Relaxed structures from a DFT study of interstitial H near the interface of SiO2 on Si(110)

They can include metastable forms and reference structures, such as a clean host or a free molecule. Learned potentials proposed many of the starting structures, and made any amorphous part.

A periodic cell (H7O73Si152, net moment 1 μB), relaxed in HSE06:
232
Lattice="10.8886 0 0 0 11.5491 0 -0.1241 0.8352 31.0585" pbc="T T T"
H 9.467 3.683 0.045
Si 8.417 2.703 0.464
Si 1.504 0.306 0.626
Si 1.525 4.097 0.551
Si 2.867 6.044 0.717
Si 7.941 6.131 0.671
Si 1.437 7.893 0.701
Si 2.726 9.862 0.735
Si 6.641 0.246 0.837
Si 2.897 2.2 0.781
Si 8.082 9.966 0.813
Si 6.66 4.18 0.888
Si 6.679 8.085 0.868
Si 0.027 0.281 2.515
Si 9.515 2.17 2.508
Si 0.032 4.099 2.463
Si 9.514 6.025 2.468
Si 10.876 7.946 2.571
Si 9.544 9.903 2.634
Si 4.08 6.04 2.725
Si 3.991 9.891 2.718
Si 5.346 0.265 2.764
Si 4.041 2.207 2.803
Si 5.398 4.109 2.81
Si 5.379 8.004 2.787
Si 1.296 0.277 4.528
Si 8.177 2.178 4.483
Si 1.295 4.135 4.491
Si 8.187 6.035 4.47
Si 1.298 7.962 4.545
Si 6.81 0.26 4.584
Si 2.631 2.206 4.634
Si 6.838 4.112 4.618
Si 2.66 6.047 4.579
Si 6.829 7.965 4.607
Si 2.634 9.896 4.604
Si 8.179 9.895 4.565
Si 9.499 2.189 6.437
Si 10.849 4.121 6.434
Si 9.494 6.043 6.437
Si 5.419 0.266 6.485
Si 10.852 0.268 6.468
Si 4.058 2.196 6.501
Si 5.431 4.116 6.502
Si 4.062 6.039 6.475
Si 5.428 7.964 6.5
Si 10.852 7.962 6.481
Si 4.055 9.888 6.486
Si 9.505 9.89 6.498
Si 1.344 0.264 8.384
Si 6.772 0.265 8.405
Si 2.699 2.192 8.412
Si 8.134 2.191 8.364
Si 1.336 4.116 8.36
Si 6.776 4.115 8.419
Si 2.703 6.038 8.394
Si 8.13 6.043 8.365
Si 1.343 7.961 8.395
Si 6.771 7.965 8.428
Si 2.704 9.886 8.414
Si 8.13 9.889 8.406
Si 4.053 2.188 10.331
Si 9.503 2.186 10.28
Si -0.031 4.117 10.28
Si 5.414 4.114 10.334
Si 4.057 6.04 10.32
Si 9.5 6.043 10.28
Si -0.019 7.962 10.319
Si 4.056 9.886 10.346
Si 9.507 9.884 10.313
Si -0.025 11.809 10.304
Si 5.413 11.811 10.326
Si 5.417 7.964 10.354
Si 2.675 2.185 12.233
Si 8.138 2.182 12.199
Si 1.328 4.12 12.206
Si 6.786 4.114 12.24
Si 2.694 6.041 12.232
Si 8.143 6.042 12.204
Si 8.155 9.883 12.237
Si 1.328 11.801 12.236
Si 6.787 11.798 12.233
Si 1.333 7.965 12.257
Si 6.784 7.971 12.277
Si 2.696 9.886 12.272
Si 4.067 2.167 14.121
Si 9.519 2.177 14.095
Si -0.03 4.11 14.125
Si 5.406 4.099 14.148
Si 9.498 6.047 14.119
Si 4.08 6.056 14.134
Si 5.416 11.806 14.145
Si -0.023 7.962 14.19
Si 5.415 7.98 14.209
Si 4.035 9.888 14.222
Si 9.496 9.875 14.171
Si -0.026 11.8 14.162
Si 1.461 4.089 15.949
Si 8.207 2.183 16.021
Si 6.785 4.077 16.044
Si 8.067 6.038 15.979
Si 2.712 6.051 16.029
Si 2.771 2.147 16.06
Si 8.072 9.889 16.052
Si 1.324 11.832 16.098
Si 6.78 11.837 16.054
Si 1.295 7.951 16.155
Si 6.699 7.972 16.194
Si 2.665 9.882 16.171
Si 0.172 4.176 17.846
Si 9.496 5.918 17.795
Si 9.634 2.313 17.916
Si 4.124 2.163 17.999
Si 5.461 4.088 17.998
Si 4.03 5.957 17.965
Si 10.668 7.944 17.997
Si 9.412 9.95 17.954
Si -0.05 11.806 18.029
Si 5.455 11.775 17.999
Si 5.271 7.92 18.161
Si 3.98 9.961 18.159
O 8.6 2.742 19.127
O 8.589 5.49 19.11
H 3.221 2.177 19.186
O 0.991 4.319 19.283
O 3.102 5.891 19.317
O 8.538 10.089 19.349
O 6.421 11.679 19.328
O 6.376 4.105 19.376
O 0.853 11.597 19.389
O 3.12 10.283 19.541
O 6.071 7.652 19.594
Si 7.959 4.117 19.698
Si 1.898 5.301 20.203
Si 0.277 7.899 20.28
Si 1.752 10.647 20.347
Si 7.428 10.828 20.255
O 1.052 9.248 20.729
O 1.042 6.547 20.767
H 9.849 7.913 20.94
Si 6.104 8.162 21.122
O 6.666 9.676 21.095
O 8.295 4.109 21.252
O 8.073 11.868 21.309
O 2.473 4.481 21.457
O 1.915 11.436 21.736
O 4.627 8.203 21.795
O 6.975 7.183 22.093
O 3.051 2.067 22.362
O 4.921 3.928 22.35
Si 3.326 3.65 22.518
Si 8.711 4.572 22.719
Si 7.685 0.801 22.802
O 6.593 1.98 22.802
O 9.171 6.13 22.807
Si 2.046 0.947 22.945
O 9.934 3.683 23.254
Si 8.087 7.238 23.288
O 0.677 1.656 23.44
Si 6.06 3.385 23.377
Si 4.442 8.313 23.4
O 8.41 8.829 23.456
O 9.008 1.243 23.588
O 7.338 4.357 23.571
O 7.003 11.126 23.571
O 3.211 9.266 23.77
Si 10.184 2.261 23.986
O 2.915 4.012 24.05
O 4.094 6.843 24.002
O 5.82 8.882 24.044
Si 7.223 9.678 24.202
O 2.659 11.749 24.248
H 0.383 9.157 24.606
O 0.786 10.024 24.628
O 5.327 3.258 24.824
O 7.818 6.814 24.849
Si 2.381 10.237 24.762
Si 3.875 3.765 25.339
Si 3.579 6.671 25.531
O 10.106 2.516 25.593
O 1.979 6.95 25.629
O 7.596 9.897 25.756
O 10.262 7.144 25.941
O 9.062 4.858 26.142
O 3.96 5.202 26.088
Si 8.791 6.449 26.095
O 3.259 2.635 26.299
O 2.87 9.996 26.292
H 6.673 12.225 26.292
O 4.347 7.805 26.372
Si 0.79 7.008 26.72
Si 9.444 3.417 26.765
Si 6.773 10.853 26.787
O 5.314 10.229 26.971
Si 4.07 9.238 27.069
O 8.093 2.78 27.405
O 8.101 6.98 27.451
O 1.361 1.258 27.579
O 0.871 5.702 27.631
Si 2.635 2.232 27.72
O 1.009 8.249 27.715
O 10.445 3.565 28.036
O 7.489 10.832 28.234
O 9.87 11.986 28.362
O 2.162 3.585 28.47
O 9.693 9.389 28.524
O 3.705 1.445 28.65
Si 0.797 4.434 28.598
O 3.864 8.857 28.631
O 5.816 2.889 28.752
Si 7.37 3.302 28.757
O 7.428 4.903 28.809
Si 7.403 6.509 28.823
Si 0.544 12.079 28.764
O 5.885 7.072 28.891
Si 0.364 9.142 28.877
O 1.118 10.575 28.935
Si 8.936 10.77 28.895
Si 4.76 7.965 29.647
Si 4.773 2.085 29.677
O 8.073 2.689 30.097
O 0.632 4.884 30.138
O 8.259 7.002 30.117
O 0.676 1.292 30.189
O 0.487 8.488 30.345
O 5.578 0.978 30.538
O 3.759 6.996 30.472
O 8.851 10.857 30.499
O 5.528 8.983 30.636
O 3.979 3.043 30.705
H 3.556 10.696 30.66
H 5.602 5.017 30.796

A periodic cell (H7O73Si152, charge -1), relaxed in HSE06:
232
Lattice="10.8886 0 0 0 11.5491 0 -0.1241 0.8352 31.0585" pbc="T T T"
H 9.547 2.963 0.099
Si 8.238 2.266 0.434
Si 1.48 0.327 0.65
Si 1.489 4.093 0.558
Si 2.864 6.031 0.72
Si 7.958 6.073 0.66
Si 1.46 7.904 0.727
Si 6.762 0.371 0.757
Si 2.896 2.213 0.769
Si 2.73 9.889 0.758
Si 8.043 9.961 0.822
Si 6.784 4.069 0.871
Si 6.701 8.039 0.881
Si -0.011 0.334 2.544
Si -0.004 4.074 2.47
Si 9.533 6.032 2.464
Si 9.419 2.192 2.567
Si -0.01 7.964 2.579
Si 9.542 9.922 2.631
Si 5.439 0.28 2.702
Si 4.114 6.007 2.714
Si 4.053 9.917 2.707
Si 4.081 2.194 2.779
Si 5.459 4.084 2.774
Si 5.39 7.986 2.791
Si 1.312 0.275 4.518
Si 1.299 4.119 4.473
Si 8.195 6.029 4.466
Si 1.335 7.965 4.532
Si 6.822 0.269 4.593
Si 2.656 2.2 4.61
Si 8.205 2.173 4.581
Si 6.851 4.098 4.628
Si 2.676 6.028 4.563
Si 6.843 7.962 4.611
Si 2.673 9.906 4.587
Si 8.187 9.899 4.568
Si -0.021 4.115 6.435
Si 9.515 6.042 6.428
Si -0.014 0.266 6.471
Si 5.428 0.265 6.485
Si 4.067 2.197 6.493
Si 9.52 2.185 6.507
Si 5.438 4.12 6.503
Si 4.068 6.039 6.473
Si -0.012 7.962 6.469
Si 5.438 7.962 6.502
Si 4.068 9.887 6.489
Si 9.523 9.889 6.495
Si 1.358 0.261 8.389
Si 6.784 0.265 8.407
Si 2.71 2.193 8.407
Si 8.147 2.191 8.408
Si 1.348 4.118 8.363
Si 6.788 4.117 8.42
Si 2.713 6.041 8.396
Si 8.148 6.044 8.36
Si 1.352 7.962 8.396
Si 6.785 7.964 8.427
Si 2.716 9.884 8.417
Si 8.145 9.889 8.404
Si 4.064 2.19 10.327
Si 9.512 2.187 10.314
Si -0.02 4.118 10.285
Si 5.424 4.117 10.333
Si 4.067 6.042 10.321
Si 9.509 6.044 10.281
Si -0.012 7.964 10.32
Si 4.067 9.885 10.348
Si 9.515 9.886 10.316
Si -0.015 11.811 10.309
Si 5.424 11.811 10.327
Si 5.431 7.965 10.356
Si 2.684 2.187 12.231
Si 8.145 2.185 12.224
Si 1.337 4.123 12.21
Si 6.791 4.117 12.242
Si 2.703 6.045 12.234
Si 8.151 6.044 12.206
Si 8.163 9.886 12.24
Si 1.336 11.803 12.24
Si 6.793 11.8 12.237
Si 1.34 7.967 12.259
Si 6.792 7.973 12.281
Si 2.705 9.888 12.275
Si 4.071 2.171 14.122
Si 9.525 2.18 14.115
Si -0.023 4.113 14.13
Si 5.41 4.103 14.148
Si 4.084 6.061 14.139
Si 9.505 6.05 14.122
Si 5.421 11.81 14.148
Si -0.017 7.966 14.192
Si 5.422 7.984 14.214
Si 4.041 9.891 14.225
Si 9.501 9.879 14.176
Si -0.02 11.803 14.166
Si 8.211 2.188 16.039
Si 1.462 4.095 15.956
Si 6.79 4.082 16.042
Si 8.074 6.042 15.983
Si 2.713 6.057 16.032
Si 2.771 2.151 16.06
Si 8.078 9.893 16.058
Si 1.324 11.836 16.103
Si 6.785 11.842 16.057
Si 1.296 7.958 16.16
Si 6.705 7.976 16.198
Si 2.668 9.887 16.174
Si 9.5 5.924 17.802
Si 9.635 2.322 17.934
Si 0.177 4.182 17.856
Si 4.125 2.168 17.996
Si 5.46 4.094 17.987
Si 4.03 5.963 17.964
Si 10.67 7.951 18.005
Si 9.41 9.956 17.965
Si -0.049 11.812 18.035
Si 5.457 11.783 17.997
Si 5.273 7.925 18.161
Si 3.985 9.966 18.157
O 8.589 5.499 19.116
H 3.227 2.186 19.187
O 8.613 2.755 19.156
O 0.997 4.324 19.294
O 3.111 5.893 19.323
O 6.422 11.694 19.329
O 6.374 4.109 19.364
O 8.532 10.095 19.36
O 0.86 11.603 19.392
O 3.127 10.287 19.541
O 6.06 7.658 19.601
Si 7.951 4.131 19.706
Si 1.907 5.306 20.212
Si 0.286 7.905 20.286
Si 1.761 10.654 20.348
Si 7.419 10.837 20.261
O 1.059 9.256 20.731
O 1.053 6.555 20.772
H 9.86 7.92 20.95
Si 6.09 8.172 21.128
O 6.643 9.69 21.091
O 8.243 4.14 21.265
O 8.062 11.875 21.317
O 2.482 4.489 21.467
O 1.93 11.446 21.733
O 4.615 8.205 21.805
O 6.971 7.195 22.089
O 3.065 2.076 22.366
O 4.927 3.945 22.371
Si 3.333 3.659 22.534
Si 8.695 4.588 22.728
Si 7.683 0.812 22.813
O 6.595 1.995 22.813
O 9.163 6.144 22.806
Si 2.053 0.957 22.944
O 9.932 3.689 23.211
Si 8.086 7.263 23.281
O 0.68 1.672 23.414
Si 6.058 3.393 23.404
Si 4.433 8.32 23.413
O 8.403 8.857 23.429
O 9.015 1.251 23.582
O 7.339 4.364 23.603
O 6.996 11.142 23.582
O 3.208 9.28 23.779
Si 10.19 2.28 23.968
O 4.085 6.851 24.015
O 5.818 8.891 24.039
O 2.91 4.013 24.062
Si 7.22 9.688 24.203
O 2.651 11.757 24.248
O 0.78 10.04 24.624
O 5.312 3.25 24.839
O 7.82 6.862 24.844
H 0.344 9.202 24.773
Si 2.373 10.248 24.774
Si 3.861 3.761 25.363
Si 3.571 6.672 25.547
O 10.121 2.561 25.563
O 1.969 6.933 25.644
O 7.604 9.889 25.753
O 10.264 7.23 25.942
O 9.116 4.924 26.087
O 3.961 5.203 26.096
Si 8.802 6.505 26.09
O 3.225 2.637 26.312
O 2.86 10.003 26.301
H 6.727 12.214 26.343
O 4.331 7.813 26.383
Si 9.413 3.462 26.715
Si 0.78 7.022 26.736
Si 6.788 10.83 26.809
O 5.309 10.238 26.935
Si 4.066 9.25 27.081
O 7.999 2.853 27.218
O 8.1 7.017 27.442
O 1.306 1.267 27.578
O 0.789 5.708 27.634
Si 2.583 2.236 27.733
O 1.048 8.251 27.733
O 10.366 3.576 28.026
O 7.485 10.743 28.257
O 9.842 11.955 28.38
O 2.09 3.597 28.454
O 9.718 9.359 28.529
O 5.695 2.922 28.609
Si 7.266 3.312 28.602
Si 0.721 4.436 28.606
O 3.873 8.889 28.643
O 3.635 1.442 28.671
O 7.341 4.916 28.687
Si 7.384 6.509 28.8
Si 0.516 12.078 28.779
O 5.88 7.111 28.879
Si 0.389 9.141 28.896
O 1.121 10.583 28.936
Si 8.935 10.722 28.924
Si 4.748 2.113 29.644
Si 4.751 7.972 29.663
O 7.973 2.617 29.848
O 0.585 4.895 30.144
O 8.263 6.946 30.096
O 0.656 1.287 30.202
O 0.521 8.493 30.361
O 5.587 1.046 30.51
O 3.733 6.993 30.453
O 8.858 10.786 30.522
O 3.949 3.083 30.665
O 5.511 8.966 30.675
H 3.537 10.735 30.664
H 5.667 5.004 30.823

A periodic cell (H12O146Si304), relaxed in HSE06:
462
Lattice="10.8886 11.5491 0 -10.8886 11.5491 0 -0.1241 0.8352 31.0585" pbc="T T T"
Si 1.528 4.094 0.547
Si 1.528 15.643 0.547
Si -9.377 11.863 0.642
Si 1.512 11.863 0.642
Si 2.87 6.047 0.692
Si -2.928 6.086 0.655
Si 1.443 7.899 0.692
Si -8.157 9.867 0.736
Si 2.731 9.867 0.736
Si -2.957 13.715 0.654
Si 7.932 13.715 0.654
Si -2.928 17.635 0.655
Si 2.87 17.596 0.692
Si 1.443 19.449 0.692
Si -2.827 9.932 0.82
Si 8.062 9.932 0.82
Si -7.976 13.75 0.791
Si 2.913 13.75 0.791
Si -4.203 8.037 0.874
Si 6.686 8.037 0.874
Si -4.261 11.768 0.856
Si 6.627 11.768 0.856
Si -4.212 15.687 0.872
Si 6.677 15.687 0.872
Si 0.031 4.119 2.443
Si 0.031 15.668 2.443
Si 0.014 0.298 2.51
Si -1.379 2.202 2.453
Si -1.367 6.042 2.462
Si 0.014 11.848 2.51
Si -1.38 13.751 2.453
Si -1.367 17.591 2.462
Si -0.004 7.96 2.564
Si -1.344 9.909 2.627
Si -0.004 19.509 2.564
Si -1.344 21.458 2.627
Si 4.074 6.04 2.711
Si -6.89 9.883 2.718
Si 3.999 9.883 2.718
Si 4.073 17.589 2.711
Si -5.505 7.993 2.791
Si 5.383 7.993 2.791
Si -5.541 11.8 2.785
Si 5.347 11.8 2.785
Si -6.828 13.758 2.808
Si 4.06 13.758 2.808
Si -5.484 15.672 2.802
Si 5.405 15.672 2.802
Si 1.289 4.128 4.48
Si -2.697 6.043 4.466
Si 1.3 7.964 4.54
Si -9.592 11.831 4.517
Si 1.297 11.831 4.517
Si -2.701 13.747 4.462
Si 8.188 13.747 4.462
Si 1.289 15.677 4.48
Si -2.697 17.592 4.466
Si 1.3 19.514 4.54
Si 2.655 6.044 4.565
Si -4.055 7.97 4.608
Si 6.833 7.97 4.608
Si -8.252 9.897 4.596
Si -2.704 9.9 4.562
Si 2.637 9.897 4.596
Si 8.185 9.9 4.562
Si -4.065 11.82 4.588
Si 6.824 11.82 4.588
Si -8.252 13.756 4.627
Si 2.636 13.756 4.627
Si -4.047 15.672 4.612
Si 6.842 15.672 4.612
Si 2.655 17.594 4.565
Si -1.386 2.196 6.424
Si -0.037 4.126 6.428
Si -1.388 6.05 6.432
Si -1.386 13.745 6.424
Si -0.037 15.675 6.428
Si -1.388 17.599 6.432
Si -0.032 0.274 6.46
Si 4.061 6.043 6.463
Si -5.462 7.97 6.496
Si -0.032 7.968 6.477
Si 5.427 7.97 6.496
Si -6.829 9.898 6.478
Si -1.379 9.897 6.494
Si 4.06 9.898 6.478
Si -5.462 11.826 6.484
Si -0.032 11.824 6.46
Si 5.426 11.826 6.484
Si -6.828 13.753 6.496
Si 4.061 13.753 6.496
Si -5.455 15.673 6.495
Si 5.434 15.673 6.495
Si 4.061 17.593 6.463
Si -0.032 19.517 6.477
Si -1.379 21.446 6.494
Si 1.34 4.124 8.352
Si 2.707 6.046 8.385
Si -2.756 6.051 8.358
Si -4.116 7.973 8.422
Si 1.349 7.971 8.388
Si 6.772 7.973 8.422
Si -8.18 9.897 8.407
Si -2.756 9.896 8.4
Si 2.709 9.897 8.407
Si 8.133 9.896 8.4
Si -9.541 11.822 8.377
Si -4.113 11.823 8.404
Si 1.347 11.822 8.377
Si 6.776 11.823 8.404
Si -8.186 13.75 8.407
Si -2.752 13.747 8.353
Si 2.703 13.75 8.407
Si 8.136 13.747 8.353
Si -4.11 15.672 8.412
Si 1.34 15.673 8.352
Si 6.779 15.672 8.412
Si -2.756 17.6 8.358
Si 2.707 17.595 8.385
Si 1.349 19.52 8.388
Si -1.382 2.196 10.27
Si -0.027 4.127 10.273
Si 4.061 6.049 10.311
Si -1.384 6.054 10.273
Si -5.468 7.974 10.349
Si -0.015 7.973 10.312
Si 5.42 7.974 10.349
Si -6.829 9.896 10.339
Si -1.378 9.894 10.306
Si 4.06 9.896 10.339
Si -10.911 11.819 10.297
Si -5.472 11.821 10.323
Si -0.022 11.819 10.297
Si 5.417 11.821 10.323
Si -6.831 13.747 10.326
Si -1.382 13.745 10.27
Si 4.057 13.747 10.326
Si -5.471 15.672 10.327
Si -0.027 15.676 10.273
Si 5.417 15.672 10.327
Si -1.384 17.603 10.273
Si 4.061 17.598 10.311
Si -0.015 19.522 10.312
Si -1.378 21.443 10.306
Si 1.331 4.131 12.199
Si -2.742 6.054 12.196
Si 2.698 6.052 12.223
Si 1.337 7.975 12.249
Si -2.729 9.894 12.229
Si 8.159 9.895 12.229
Si -9.557 11.812 12.228
Si -4.098 11.81 12.228
Si 1.331 11.812 12.228
Si 6.791 11.81 12.228
Si -8.211 13.745 12.227
Si -2.747 13.743 12.19
Si 2.678 13.745 12.227
Si 8.142 13.743 12.19
Si -4.099 15.675 12.232
Si 1.331 15.68 12.199
Si 6.79 15.675 12.232
Si -2.742 17.603 12.196
Si 2.698 17.601 12.223
Si 1.337 19.524 12.249
Si -4.1 7.982 12.271
Si 6.788 7.983 12.271
Si -8.19 9.897 12.265
Si 2.699 9.897 12.265
Si -1.365 2.19 14.086
Si -0.027 4.123 14.117
Si -1.387 6.06 14.111
Si 4.084 6.068 14.125
Si -5.469 11.819 14.139
Si 5.42 11.819 14.139
Si -6.818 13.73 14.114
Si -1.365 13.739 14.086
Si 4.071 13.73 14.114
Si -5.479 15.661 14.139
Si -0.027 15.672 14.117
Si 5.41 15.661 14.139
Si -1.387 17.609 14.111
Si 4.084 17.617 14.125
Si -5.47 7.993 14.202
Si -0.019 7.974 14.182
Si 5.418 7.993 14.202
Si -6.849 9.901 14.214
Si -1.388 9.888 14.163
Si 4.04 9.901 14.214
Si -0.023 11.813 14.154
Si -0.019 19.523 14.182
Si -1.388 21.437 14.163
Si -0.022 23.362 14.154
Si 1.464 4.104 15.942
Si 1.464 15.654 15.942
Si -2.817 6.052 15.972
Si 2.717 6.066 16.02
Si -2.813 9.902 16.042
Si 8.076 9.902 16.042
Si -4.102 11.851 16.044
Si 6.787 11.851 16.044
Si -2.678 13.747 16.013
Si 8.211 13.747 16.013
Si -4.099 15.64 16.036
Si 6.789 15.64 16.036
Si -2.816 17.601 15.972
Si 2.717 17.615 16.02
Si 1.299 7.965 16.147
Si -9.56 11.846 16.09
Si 1.328 11.846 16.09
Si -8.115 13.712 16.052
Si 2.773 13.712 16.052
Si 1.299 19.514 16.147
Si -4.186 7.984 16.186
Si 6.703 7.984 16.186
Si -8.221 9.896 16.162
Si 2.668 9.896 16.162
Si 0.176 4.193 17.84
Si -1.387 5.935 17.788
Si 0.176 15.742 17.84
Si -1.387 17.485 17.788
Si -1.25 2.33 17.909
Si -1.473 9.966 17.944
Si -1.25 13.879 17.909
Si -1.473 21.515 17.944
Si 4.035 5.973 17.956
Si -0.216 7.961 17.991
Si -5.431 11.79 17.986
Si -0.046 11.822 18.02
Si 5.458 11.79 17.986
Si -6.761 13.727 17.99
Si 4.127 13.727 17.99
Si -5.425 15.652 17.989
Si 5.464 15.652 17.989
Si 4.035 17.522 17.956
Si -0.216 19.511 17.991
Si -0.046 23.371 18.02
Si -6.904 9.975 18.148
Si 3.985 9.975 18.148
Si -5.613 7.935 18.154
Si 5.276 7.935 18.154
O -2.297 5.507 19.101
O -2.286 14.308 19.12
O 8.603 14.308 19.12
O -2.297 17.056 19.101
H -7.663 13.738 19.178
H 3.225 13.738 19.178
O 0.996 4.337 19.278
O 3.107 5.909 19.308
O -2.349 10.104 19.338
O 8.54 10.104 19.338
O -4.466 11.695 19.316
O 6.423 11.695 19.316
O 0.996 15.886 19.278
O 3.107 17.458 19.308
O -10.032 11.614 19.381
O 0.857 11.614 19.381
O -4.51 15.671 19.366
O 6.379 15.671 19.366
O -7.764 10.3 19.53
O 3.125 10.3 19.53
O -4.816 7.669 19.589
O 6.072 7.669 19.589
Si -2.927 4.135 19.689
Si -2.927 15.684 19.689
Si 1.903 5.321 20.196
Si -3.458 10.845 20.243
Si 7.431 10.845 20.243
Si 1.903 16.87 20.196
Si 0.284 7.921 20.273
Si -9.129 10.667 20.338
Si 1.76 10.667 20.338
Si 0.284 19.47 20.273
O 1.059 9.269 20.725
O 1.059 20.818 20.725
O 1.047 6.568 20.759
O 1.047 18.117 20.759
H -1.034 7.936 20.932
H -1.034 19.485 20.932
Si -4.781 8.181 21.116
Si 6.108 8.181 21.116
O -4.219 9.696 21.085
O 6.669 9.695 21.085
O -2.595 4.129 21.244
O -2.595 15.678 21.244
O -2.812 11.888 21.292
O 8.077 11.888 21.292
O 2.48 4.506 21.452
O 2.48 16.055 21.452
O -8.959 11.46 21.724
O 1.93 11.46 21.724
O -6.257 8.224 21.791
O 4.632 8.224 21.791
O -3.909 7.205 22.088
O -3.909 18.754 22.088
O -5.959 15.506 22.344
O 4.93 15.506 22.344
O -7.827 13.645 22.358
O 3.061 13.645 22.358
Si -7.553 15.227 22.513
Si 3.335 15.227 22.513
Si -2.173 4.594 22.709
Si -2.173 16.143 22.709
O -1.711 6.152 22.792
Si -3.198 12.372 22.785
Si 7.69 12.372 22.785
O -4.289 13.553 22.786
O 6.599 13.553 22.786
O -1.711 17.701 22.792
Si -8.832 12.521 22.933
Si 2.056 12.521 22.933
O -0.946 3.706 23.237
O -0.946 15.255 23.237
Si -2.792 7.262 23.278
Si -2.792 18.811 23.278
O 0.684 1.678 23.421
Si -6.439 8.338 23.396
Si 4.449 8.338 23.396
O -2.472 8.853 23.444
O 0.684 13.227 23.421
Si -4.821 14.955 23.368
Si 6.068 14.955 23.368
O -2.472 20.402 23.444
O -3.542 4.378 23.566
O -3.88 11.15 23.556
O 7.009 11.15 23.556
O -1.873 12.813 23.566
O 9.016 12.813 23.566
O -3.542 15.927 23.566
O -7.67 9.292 23.764
O 3.219 9.292 23.764
Si -0.698 2.282 23.966
O 2.927 4.044 24.046
O 4.103 6.871 24.002
O -5.06 8.907 24.038
O 5.829 8.907 24.038
Si -0.698 13.831 23.966
O 2.927 15.593 24.046
O 4.103 18.42 24.002
Si -3.657 9.704 24.191
Si 7.232 9.704 24.191
O -8.222 11.776 24.238
O 2.667 11.776 24.238
H 0.392 9.185 24.626
O 0.796 10.052 24.625
H 0.392 20.734 24.626
O 0.796 21.601 24.625
O -3.05 6.839 24.841
Si -8.498 10.266 24.756
Si 2.391 10.266 24.756
O -5.554 14.82 24.815
O 5.334 14.82 24.815
O -3.05 18.388 24.841
Si -7 15.343 25.333
Si 3.889 15.343 25.333
Si 3.6 6.696 25.535
Si 3.6 18.245 25.535
O -0.781 2.533 25.572
O 1.999 6.955 25.647
O -0.781 14.082 25.572
O 1.999 18.505 25.647
O -3.282 9.929 25.744
O 7.607 9.928 25.744
O -0.599 7.148 25.939
O -0.599 18.697 25.939
O -1.822 4.879 26.138
O 3.996 5.228 26.083
Si -2.079 6.472 26.088
O -1.822 16.428 26.138
O 3.996 16.777 26.083
Si -2.079 18.021 26.088
O -8.004 10.027 26.285
O 2.885 10.027 26.285
H -4.205 12.257 26.274
H 6.684 12.257 26.274
O -7.631 14.23 26.302
O 3.258 14.23 26.302
O -6.525 7.837 26.372
O 4.363 7.837 26.372
Si 0.809 7.032 26.735
Si 0.809 18.581 26.735
Si -1.422 3.438 26.751
Si -4.102 10.887 26.775
Si 6.786 10.888 26.775
Si -1.423 14.987 26.751
O -5.56 10.262 26.966
O 5.329 10.262 26.966
Si -6.804 9.272 27.065
Si 4.085 9.272 27.065
O -2.761 7.033 27.438
O -2.748 14.351 27.44
O 8.14 14.351 27.44
O -2.761 18.582 27.438
O -9.497 12.844 27.605
O 1.391 12.844 27.605
O 0.894 5.76 27.695
O 1.016 8.301 27.696
Si -8.226 13.825 27.734
Si 2.662 13.825 27.734
O 0.893 17.309 27.695
O 1.016 19.85 27.696
O -0.394 3.586 27.993
O -0.394 15.136 27.993
O -3.383 10.872 28.219
O 7.505 10.872 28.219
O -1.002 12.019 28.38
O 9.886 12.019 28.38
O 2.189 3.624 28.5
O -1.188 9.422 28.53
O 2.189 15.174 28.5
O -1.188 20.971 28.53
Si 0.809 4.456 28.616
O -7.017 8.896 28.628
O 3.871 8.896 28.628
O -7.125 13.043 28.625
O 3.764 13.043 28.625
Si 0.81 16.005 28.616
O -3.506 4.955 28.733
O -3.506 16.504 28.733
Si -3.475 6.551 28.798
Si -10.327 12.111 28.777
Si 0.562 12.111 28.777
Si -3.426 14.909 28.801
Si 7.462 14.909 28.801
Si -3.475 18.1 28.798
O -4.984 7.135 28.878
Si 0.373 9.174 28.874
O 1.13 10.604 28.943
Si -1.946 10.803 28.899
Si 8.943 10.803 28.899
O -4.946 14.395 28.889
O 5.942 14.395 28.889
O -4.984 18.684 28.878
Si 0.373 20.723 28.874
O 1.13 22.153 28.943
Si -6.13 7.992 29.64
Si 4.759 7.992 29.64
Si -6.078 13.61 29.714
Si 4.811 13.61 29.714
O -2.603 6.986 30.105
O -2.579 14.475 30.124
O 8.309 14.475 30.124
O -2.603 18.535 30.105
O 0.575 4.849 30.166
O -10.195 12.864 30.204
O 0.694 12.864 30.204
O 0.575 16.398 30.166
O 0.496 8.503 30.334
O 0.496 20.052 30.334
O 3.755 7.004 30.441
O 3.755 18.553 30.441
O -2.061 10.884 30.501
O 8.828 10.884 30.501
O -5.363 12.447 30.575
O 5.526 12.447 30.575
O -5.374 8.985 30.661
O 5.515 8.985 30.661
H -7.339 10.705 30.654
H 3.55 10.705 30.654
O -6.889 14.579 30.721
O 4 14.579 30.721
H -5.298 16.575 30.802
H 5.59 16.575 30.802
